Computed properties of FrKBr2 (R-3m)

This crystal was derived from FrKCl2 (R-3m; itself a constructed crystal) by replacing Cl by Br.

r2SCAN: meta-GGA DFT (our DFT code), gave the structure
HSE06: hybrid DFT (VASP), at the r2SCAN geometry
PBEsol: plane-wave DFT (our DFT code), relaxed for itself
revPBE0+SOC: hybrid DFT (our DFT code), at the r2SCAN geometry

Computing times, on virtual CPUs of a shared AMD EPYC server
Method | k-points | One run
r2SCAN (our DFT code) | 8×8×8 | 50 s on 1 CPU
PBEsol (our DFT code) | 8×8×8 | 34 s on 1 CPU
r2SCAN+D3(BJ) (our DFT code) | 8×8×8 | 29 s on 1 CPU
TASK (VASP) | 8×8×8 | not given
HSE06 (VASP) | 4×4×4 | not given
revPBE0+SOC (our DFT code) | 4×4×4 | 6.6 min on 4 CPUs
HSE06+BSE (VASP) | 6×6×6 | not given
One run is the wall time to compute the 4-atom cell from scratch, at fixed geometry with those k-points, plus any analysis of its bands, orbitals and charges, which differs between methods. The time of a method with +BSE in its name includes its semilocal bands and screening, but not the run whose gap it borrows.

The formation energy's elemental references include the Br2 molecule. revPBE0 is a global hybrid on revPBE. revPBE0 typically makes a semiconductor's gap 0.6 eV too wide.

The crystal is trigonal (R-3m). Its primitive cell in POSCAR format:
FrKBr2
1.0
-4.9188 0 0
2.4594 -4.2598 0
2.4594 1.4199 8.2827
Br K Fr
2 1 1
Direct
0.4779 0.2389 0.7168
0.5221 0.7611 0.2832
0 0.5 0.5
0 0 0

Fr has 6 Br at 3.68 Å; K has 6 Br at 3.36 Å.

At 0 K, r2SCAN finds no imaginary vibration at the zone centre.

Property | Method and value
Band gap (eV) | r2SCAN gives 4.55, HSE06 gives 5.11, PBEsol gives 3.94, revPBE0+SOC gives 5.84
Formation energy (eV/atom) | r2SCAN gives −2.043, PBEsol gives −1.819
Volume per atom (Å³) | r2SCAN gives 43.39, PBEsol gives 41.75
Mean static permittivity | r2SCAN gives 5.3, PBEsol gives 5.9
Bulk modulus (GPa) | PBEsol gives 13
Harmonic-mean electron mass (m_e) | r2SCAN gives 0.367, PBEsol gives 0.341
Harmonic-mean hole mass (m_e) | r2SCAN gives 1.42, PBEsol gives 1.24
Mean electronic permittivity | r2SCAN gives 2.53, PBEsol gives 2.73
Shear modulus (GPa) | PBEsol gives 6

In r2SCAN the gap is direct; the valence edge is mainly Br p. LDA+SOC in the program VASP disagrees on the volume per atom, giving 38.71 Å³. Excitons were added by the Bethe-Salpeter equation (HSE06+BSE, in VASP), on PBEsol bands moved rigidly to the gap of HSE06. In tests, such excitons' binding energies lay up to 35% above those of published calculations. The ions are held still. In a polar crystal their screening weakens the real binding, at times severalfold if it is well under 1 eV. The equation's k-mesh and limited bands can put its refractive index 5% off, or 10% near the absorption edge. HSE06's gap is often 1 to 3 eV too narrow in a wide-gap crystal, and about 1 eV in a thin film, which puts the excitons too low by as much, and an index up to 15% too high. In HSE06+BSE, the lowest direct exciton's binding energy is 0.72 eV, the lowest bright exciton's energy is 4.39 eV and the mean refractive index at 589 nm is 1.82. The binding energy counts from the smallest direct gap, and that exciton is bright.